Relaxed surfaces of Ba8Hf3Sb4O24 (Cmmm)

Miller indices refer to the conventional cell with roughly a = 11.7 Å, b = 16.6 Å, c = 5.8 Å. A slab's termination, or an adsorbate's site, needn't be the most stable one. Unless it was free, the lattice is the bulk crystal's, which may come from another functional.

A (111) slab (24 Ba, 9 Hf, 72 O and 12 Sb atoms), relaxed in r2SCAN with the first 50 atoms held:
117
Lattice="10.1669 0 0 3.4185 11.2123 0 0 0 30.7632" pbc="T T F"
Sb 3.45 2.076 12.251
Sb 5.136 7.614 12.293
O 1.895 1.141 12.821
O 2.626 3.836 12.868
O 7.614 3.879 12.921
O 3.447 6.598 12.912
Ba 8.522 6.647 12.882
O 4.368 9.259 12.899
O 9.3 9.387 12.939
Ba 7.039 0.893 12.972
Hf 1.709 5.606 13.516
O 4.286 1.825 14.093
O 9.218 1.953 14.134
O 10.139 4.614 14.121
O 5.972 7.333 14.112
Ba 6.546 10.32 14.06
Ba 5.063 4.565 14.151
O 10.959 7.376 14.165
O 11.69 10.071 14.211
Sb 8.45 3.598 14.74
Sb 10.136 9.136 14.781
Ba 3.351 8.397 15.232
O 7.614 5.344 15.324
O 6.762 2.582 15.359
O 2.626 5.371 15.387
O 8.505 8.154 15.38
O 9.3 10.888 15.403
Ba 1.494 2.417 15.46
O 4.368 10.865 15.535
Hf 5.083 1.518 16.007
Hf 6.793 7.124 16.007
O 9.218 3.382 16.48
Ba 8.673 0.619 16.555
O 4.286 3.36 16.612
O 5.081 6.094 16.635
O 10.959 8.877 16.628
O 3.405 0.454 16.656
O 5.972 8.904 16.691
Ba 10.234 5.851 16.783
Sb 3.45 5.112 17.233
Sb 5.136 10.65 17.275
O 1.895 4.176 17.803
O 0.949 1.083 17.881
O 5.881 1.211 17.921
O 2.626 6.872 17.85
O 7.614 6.915 17.903
O 3.447 9.634 17.894
Ba 8.522 9.683 17.864
Ba 7.039 3.928 17.955
Hf 11.876 8.642 18.498
O 2.914 2.273 7.53
O 7.358 0.963 7.994
Ba 8.266 3.697 8.006
O 9.1 6.369 8.134
Ba 10.481 9.047 8.064
Hf 1.557 2.63 8.766
Ba 4.946 1.394 8.928
O 10.038 1.616 8.899
O 10.999 4.435 9.06
O 12.561 10.073 9.072
O 6.069 4.533 9.158
Ba 6.842 7.277 9.194
O 7.666 9.869 9.184
O 11.699 7.139 9.289
Sb 8.381 0.56 9.59
Sb 10.134 6.136 9.779
Ba 3.394 5.423 10.23
O 7.626 2.356 10.333
O 2.579 2.314 10.408
O 10.176 10.719 10.376
O 8.579 5.066 10.495
O 4.413 7.816 10.49
O 9.305 7.854 10.494
Ba 4.825 10.58 10.563
Hf 6.742 4.086 10.976
Hf 8.468 9.737 10.989
O 9.233 0.393 11.327
O 4.263 0.365 11.603
O 5.012 3.087 11.597
O 11.03 5.814 11.61
Ba 12.004 8.821 11.59
O 5.963 5.891 11.734
O 6.801 8.618 11.698
Ba 10.123 2.849 11.846
Ba 3.189 2.101 19.015
O 4.313 4.861 19.033
Ba 5.108 7.61 19.075
O 10.168 7.617 19.117
O 5.976 10.352 19.071
O 10.97 10.4 19.132
O 8.253 1.927 19.213
O 9.217 4.973 19.211
Sb 6.694 0.952 19.836
Sb 8.499 6.654 19.841
O 2.673 8.34 20.266
O 7.7 8.424 20.292
O 8.447 11.144 20.304
O 5.893 2.819 20.382
O 6.792 5.571 20.373
Ba 9.984 0.178 20.496
Ba 11.643 5.552 20.633
Hf 5.044 4.642 20.813
Hf 6.739 10.122 20.838
Ba 8.466 3.523 21.423
O 2.585 0.697 21.543
O 7.525 0.657 21.538
O 3.411 3.582 21.539
O 4.318 6.399 21.509
O 5.196 9.021 21.524
O 9.332 6.443 21.55
O 10.878 2.807 21.673
Ba 10.459 9.138 22.017
Sb 3.468 8.136 22.059
Sb 2.327 2.332 22.539
O 12.956 9.818 22.612
O 12.127 7.175 22.694
O 2.645 2.235 24.314

A (111) slab (24 Ba, 9 Hf, 72 O and 12 Sb atoms), relaxed in r2SCAN with the first 50 atoms held:
117
Lattice="10.1669 0 0 3.4185 11.2123 0 0 0 30.8506" pbc="T T F"
Sb 3.45 2.076 12.265
Sb 5.136 7.614 12.307
O 1.895 1.141 12.835
O 2.626 3.836 12.882
O 7.614 3.879 12.935
O 3.447 6.598 12.926
Ba 8.522 6.647 12.896
O 4.368 9.259 12.913
Ba 7.039 0.893 12.986
O 9.3 9.387 12.953
Hf 1.709 5.606 13.53
O 4.286 1.825 14.107
O 9.218 1.953 14.148
O 10.139 4.614 14.135
O 5.972 7.333 14.126
Ba 6.546 10.32 14.074
Ba 5.063 4.565 14.165
O 10.959 7.376 14.179
O 11.69 10.071 14.225
Sb 8.45 3.598 14.754
Sb 10.136 9.136 14.795
Ba 3.351 8.397 15.246
O 7.614 5.344 15.338
O 6.762 2.582 15.373
O 2.626 5.371 15.401
O 8.505 8.154 15.394
O 9.3 10.888 15.417
Ba 1.494 2.417 15.474
O 4.368 10.865 15.549
Hf 5.083 1.518 16.021
Hf 6.793 7.124 16.021
O 9.218 3.382 16.494
Ba 8.673 0.619 16.569
O 4.286 3.36 16.626
O 5.081 6.094 16.649
O 10.959 8.877 16.642
O 3.405 0.454 16.67
O 5.972 8.904 16.705
Ba 10.234 5.851 16.797
Sb 3.45 5.112 17.247
Sb 5.136 10.65 17.289
O 1.895 4.176 17.817
O 0.949 1.083 17.895
O 5.881 1.211 17.935
O 2.626 6.872 17.864
O 7.614 6.915 17.917
O 3.447 9.634 17.908
Ba 8.522 9.683 17.878
Ba 7.039 3.928 17.969
Hf 11.876 8.642 18.512
O 2.616 1.55 7.512
O 3.123 2.977 7.59
Hf 1.456 2.666 8.772
Ba 4.849 1.407 8.981
O 12.602 10.21 9.121
O 10.026 1.618 9.18
O 10.941 4.467 9.179
Ba 6.716 7.28 9.215
O 5.788 4.698 9.29
O 11.702 7.069 9.342
O 7.366 9.967 9.357
Sb 8.437 0.557 9.832
Sb 10.208 6.136 9.956
O 7.447 2.249 10.095
Ba 3.446 5.331 10.199
O 8.498 5.228 10.3
O 10.115 10.84 10.327
O 2.536 2.334 10.384
O 9.207 7.808 10.386
O 4.446 7.808 10.482
Ba 4.93 10.608 10.552
Hf 6.734 4.108 10.841
Hf 8.458 9.73 10.949
Ba 12.028 8.812 11.486
O 4.258 0.371 11.627
O 9.184 0.396 11.564
O 5.01 3.076 11.57
O 10.938 5.804 11.717
O 6.821 8.6 11.74
O 5.996 5.882 11.775
Ba 10.163 2.838 11.914
Ba 3.297 2.065 18.997
O 4.266 4.848 19.054
O 5.963 10.376 19.069
O 10.951 10.394 19.124
O 8.303 1.885 19.232
O 9.212 4.962 19.241
Ba 5.064 7.645 19.157
O 10.186 7.579 19.198
Sb 6.717 0.943 19.782
Sb 8.419 6.636 19.76
Ba 10.09 0.131 20.247
O 7.727 8.426 20.239
O 5.035 0.062 20.272
O 6.681 5.697 20.261
O 5.872 2.72 20.362
O 2.629 8.564 20.413
Ba 11.652 5.44 20.464
Hf 5.088 4.556 21.043
Hf 6.814 10.124 21.084
O 2.399 0.778 21.459
O 3.272 3.513 21.469
Ba 8.358 3.591 21.472
O 7.476 0.623 21.585
O 4.22 6.357 21.602
O 8.968 6.416 21.617
O 5.309 8.953 21.551
Ba 10.129 8.965 21.669
O 10.667 2.886 22.185
Sb 3.258 7.964 22.281
O 11.731 7.063 22.443
Sb 2.228 2.336 22.556
O 6.141 4.34 22.672
O 7.909 9.973 22.715
Ba 6.736 7.046 22.792
Ba 5.427 1.239 23.006
O 3.127 2.039 24.129

A (010) slab (16 Ba, 6 Hf, 48 O and 8 Sb atoms), relaxed in r2SCAN with the first 38 atoms held:
78
Lattice="5.834 0 0 0 11.7142 0 0 0 32.2939" pbc="T T F"
Ba 2.917 0 12.14
O 0 0 12.162
O 2.917 2.877 12.191
O 2.917 8.837 12.191
Ba 0 3.201 12.302
Ba 0 8.513 12.302
Ba 2.917 5.857 12.429
Hf 0 0 14.256
O 1.51 1.425 14.256
O 4.324 1.425 14.256
Sb 2.917 2.877 14.256
O 1.543 4.21 14.256
O 4.291 4.21 14.256
O 1.543 7.505 14.256
O 4.291 7.505 14.256
Sb 2.917 8.838 14.256
O 1.51 10.289 14.256
O 4.324 10.289 14.256
Ba 2.917 5.857 16.084
Ba 0 3.201 16.21
Ba 0 8.513 16.21
O 2.917 2.877 16.322
O 2.917 8.837 16.322
O 0 0 16.35
Ba 2.917 0 16.372
O 0 5.857 16.575
Sb 0 0 18.346
O 1.442 1.441 18.338
O 4.392 1.441 18.338
O 1.442 10.274 18.338
O 4.392 10.274 18.338
Hf 2.917 2.929 18.411
Hf 2.917 8.786 18.411
O 1.442 4.417 18.484
O 4.392 4.417 18.484
Sb 0 5.857 18.477
O 1.442 7.298 18.484
O 4.392 7.298 18.484
Ba 0 2.697 8.078
O 2.917 3.099 8.062
O 0 5.857 8.092
Ba 2.917 5.857 8.143
O 2.917 8.615 8.062
Ba 0 9.017 8.078
O 0 0 8.197
Hf 2.917 2.873 10.008
Sb 0 5.857 10.038
Hf 2.917 8.842 10.008
Sb 0 0 10.117
O 1.438 4.406 10.083
O 4.396 4.406 10.083
O 1.438 7.308 10.083
O 4.396 7.308 10.083
O 1.381 1.468 10.209
O 4.453 1.468 10.209
O 1.381 10.246 10.209
O 4.453 10.246 10.209
O 0 5.857 11.96
O 0 0 20.279
Ba 2.917 5.857 20.402
O 2.917 2.897 20.544
O 0 5.857 20.469
O 2.917 8.818 20.544
Ba 2.917 0 20.567
Ba 0 2.6 20.766
Ba 0 9.114 20.766
Hf 0 5.857 22.406
Sb 2.917 3.057 22.517
O 1.486 4.452 22.509
O 4.348 4.452 22.509
O 1.486 7.263 22.509
O 4.348 7.263 22.509
Sb 2.917 8.657 22.517
O 1.588 1.683 22.788
O 4.246 1.683 22.788
O 1.588 10.031 22.788
O 4.246 10.031 22.788
Ba 2.917 0 24.159

A (130) slab (24 Ba, 9 Hf, 72 O and 12 Sb atoms), relaxed in r2SCAN with the first 50 atoms held:
117
Lattice="5.834 0 0 0 19.4374 0 0 0 30.8645" pbc="T T F"
Hf 2.917 0.871 12.317
O 0 4.399 12.928
Ba 2.917 4.39 12.908
Ba 0 13.826 12.948
O 2.917 14.166 12.91
O 1.442 18.932 12.887
O 4.392 18.932 12.887
O 1.543 9.1 13.021
O 4.291 9.1 13.021
Sb 0 17.633 13.51
Sb 2.917 7.895 13.591
Ba 2.917 11.371 13.969
O 1.442 16.327 14.119
O 4.392 16.327 14.119
O 2.917 1.811 14.184
O 1.51 6.583 14.212
O 4.324 6.583 14.212
Ba 0 1.566 14.423
O 0 11.581 14.413
Hf 0 5.295 14.821
Hf 2.917 15.013 14.821
Ba 0 9.024 15.219
O 0 18.446 15.229
O 1.51 4.006 15.43
O 4.324 4.006 15.43
O 2.917 8.779 15.458
O 1.442 13.7 15.523
O 4.392 13.7 15.523
Ba 2.917 18.656 15.673
Sb 2.917 2.694 16.051
Sb 0 12.394 16.132
O 1.543 1.489 16.621
O 4.291 1.489 16.621
O 0 6.19 16.714
Ba 2.917 6.199 16.734
O 2.917 15.861 16.732
Ba 0 16.201 16.694
O 1.442 11.095 16.755
O 4.392 11.095 16.755
Hf 2.917 9.719 17.325
O 2.917 3.577 17.919
O 1.442 8.342 17.896
O 4.392 8.342 17.896
O 0 13.247 17.936
Ba 2.917 13.238 17.917
Ba 0 3.237 17.956
O 1.543 17.948 18.03
O 4.291 17.948 18.03
Sb 0 7.043 18.518
Sb 2.917 16.743 18.6
Ba 2.917 14.894 8.016
O 1.561 0.29 8.068
O 4.273 0.29 8.068
O 0 14.742 8.115
Sb 0 8.22 8.241
Sb 2.917 18.56 8.667
Ba 2.917 2.403 8.868
O 1.591 17.12 9.099
O 4.243 17.12 9.099
O 1.475 7.343 9.2
O 4.359 7.343 9.2
O 2.917 12.591 9.164
O 0 2.681 9.354
O 0 9.702 9.449
Ba 0 12.341 9.401
Hf 0 15.881 9.686
Hf 2.917 6.152 10.01
Ba 0 0.089 10.161
O 1.483 4.818 10.549
O 4.351 4.818 10.549
O 1.507 14.651 10.512
O 4.327 14.651 10.512
O 2.917 19.361 10.486
Ba 2.917 9.942 10.6
Sb 2.917 13.312 11.03
Sb 0 3.514 11.055
O 1.55 12.047 11.58
O 4.284 12.047 11.58
O 1.449 2.246 11.722
O 4.386 2.246 11.722
O 2.917 7.018 11.749
Ba 0 7.32 11.701
O 0 16.85 11.696
Ba 2.917 16.767 11.728
Ba 2.917 0.812 18.855
O 1.4 5.691 19.086
O 4.434 5.691 19.086
O 2.917 10.577 19.192
O 1.519 15.541 19.332
O 4.315 15.541 19.332
O 0 0.948 19.379
Ba 0 10.515 19.376
Hf 2.917 4.524 19.933
Hf 0 14.135 19.943
Ba 0 17.78 20.195
O 0 7.762 20.311
O 1.5 12.781 20.309
O 4.334 12.781 20.309
O 2.917 17.877 20.514
O 1.344 3.218 20.66
O 4.49 3.218 20.66
Ba 2.917 8.232 20.703
Sb 0 1.814 21.04
Sb 2.917 11.575 21.132
O 2.917 5.65 21.513
Ba 0 5.511 21.567
O 1.495 10.357 21.62
O 4.339 10.357 21.62
O 0 14.754 21.778
O 1.361 0.688 21.891
O 4.473 0.688 21.891
Ba 2.917 15.111 21.996
Hf 2.917 18.899 22.178
Ba 0 12.141 22.831
O 2.917 12.659 22.757
O 2.16 17.427 23.355
O 3.674 17.427 23.355

A (010) slab (32 Ba, 12 Hf, 96 O and 16 Sb atoms), relaxed in r2SCAN:
156
Lattice="5.834 0 0 0 23.4284 0 0 0 32.4206" pbc="T T F"
O 1.577 1.674 7.964
O 4.258 1.674 7.964
Sb 2.917 3.013 8.028
O 1.502 4.451 7.983
O 4.332 4.451 7.983
O 1.502 7.264 7.983
O 4.332 7.264 7.983
Sb 2.917 8.701 8.028
O 1.577 10.04 7.964
O 4.258 10.04 7.964
Hf 0 5.857 8.084
Ba 2.917 0.017 9.594
Ba 2.917 11.697 9.594
Ba 0 2.643 9.737
Ba 0 9.071 9.737
O 2.917 3.033 10.03
Ba 2.917 5.857 10.035
O 2.917 8.681 10.03
O 2.917 14.54 10.005
O 0 17.571 9.99
O 2.917 20.602 10.005
O 0 5.857 10.058
Ba 0 14.557 10.067
Ba 2.917 17.571 10.07
Ba 0 20.585 10.067
O 0 11.881 10.153
O 0 23.261 10.153
O 1.449 16.12 11.927
O 4.385 16.12 11.927
Sb 0 17.571 11.946
O 1.449 19.022 11.927
O 4.385 19.022 11.927
O 1.448 1.403 12.045
O 4.386 1.403 12.045
O 1.441 4.42 12.048
O 4.393 4.42 12.048
O 1.441 7.294 12.048
O 4.393 7.294 12.048
O 1.448 10.312 12.045
O 4.386 10.312 12.045
Hf 2.917 14.596 12.008
Hf 2.917 20.546 12.008
Hf 2.917 2.924 12.071
Sb 0 5.857 12.074
Hf 2.917 8.79 12.071
Sb 0 11.72 12.084
Sb 0 23.422 12.084
O 1.404 13.178 12.158
O 4.43 13.178 12.158
O 1.404 21.965 12.158
O 4.43 21.965 12.158
O 0 17.571 13.842
O 0 5.857 13.969
O 0 0.041 14.099
O 2.917 2.822 14.147
O 2.917 8.892 14.147
O 0 11.673 14.099
Ba 2.917 11.736 14.096
Ba 2.917 23.406 14.096
O 2.917 14.591 14.166
O 2.917 20.552 14.166
Ba 0 3.175 14.267
Ba 0 8.539 14.267
Ba 0 14.915 14.271
Ba 0 20.227 14.271
Ba 2.917 5.857 14.397
Ba 2.917 17.571 14.387
O 1.512 1.409 16.21
O 4.322 1.409 16.21
Sb 2.917 2.851 16.21
O 1.547 4.187 16.21
O 4.287 4.187 16.21
O 1.547 7.528 16.21
O 4.287 7.528 16.21
Sb 2.917 8.864 16.21
O 1.512 10.305 16.21
O 4.322 10.305 16.21
Hf 0 11.722 16.21
O 1.499 13.148 16.21
O 4.335 13.148 16.21
Sb 2.917 14.604 16.21
O 1.541 15.944 16.21
O 4.293 15.944 16.21
O 1.541 19.199 16.21
O 4.293 19.199 16.21
Sb 2.917 20.538 16.21
O 1.499 21.995 16.21
O 4.335 21.995 16.21
Hf 0 23.421 16.21
Ba 2.917 5.857 18.024
Ba 2.917 17.571 18.034
Ba 0 14.915 18.15
Ba 0 20.227 18.15
Ba 0 3.175 18.154
Ba 0 8.539 18.154
O 0 0.041 18.321
O 2.917 2.822 18.274
O 2.917 8.892 18.274
O 0 11.673 18.321
Ba 2.917 11.736 18.325
O 2.917 14.591 18.255
O 2.917 20.552 18.255
Ba 2.917 23.406 18.325
O 0 5.857 18.452
O 0 17.571 18.578
Hf 2.917 2.924 20.35
Sb 0 5.857 20.347
Hf 2.917 8.79 20.35
Sb 0 11.72 20.336
O 1.404 13.178 20.262
O 4.43 13.178 20.262
O 1.404 21.965 20.262
O 4.43 21.965 20.262
Sb 0 23.422 20.336
O 1.448 1.403 20.376
O 4.386 1.403 20.376
O 1.441 4.42 20.373
O 4.393 4.42 20.373
O 1.441 7.294 20.373
O 4.393 7.294 20.373
O 1.448 10.312 20.376
O 4.386 10.312 20.376
Hf 2.917 14.596 20.413
Hf 2.917 20.546 20.413
O 1.449 16.12 20.494
O 4.385 16.12 20.494
Sb 0 17.571 20.475
O 1.449 19.022 20.494
O 4.385 19.022 20.494
O 0 11.881 22.267
O 0 23.261 22.267
O 2.917 3.033 22.391
O 0 5.857 22.362
Ba 2.917 5.857 22.386
O 2.917 8.681 22.391
O 2.917 14.54 22.416
Ba 0 14.557 22.354
O 0 17.571 22.43
Ba 2.917 17.571 22.35
Ba 0 20.585 22.354
O 2.917 20.602 22.416
Ba 0 2.643 22.684
Ba 0 9.071 22.684
Ba 2.917 0.017 22.827
Ba 2.917 11.697 22.827
Hf 0 5.857 24.337
Sb 2.917 3.013 24.392
O 1.502 4.451 24.437
O 4.332 4.451 24.437
O 1.502 7.264 24.437
O 4.332 7.264 24.437
Sb 2.917 8.701 24.392
O 1.577 1.674 24.457
O 4.258 1.674 24.457
O 1.577 10.04 24.457
O 4.258 10.04 24.457
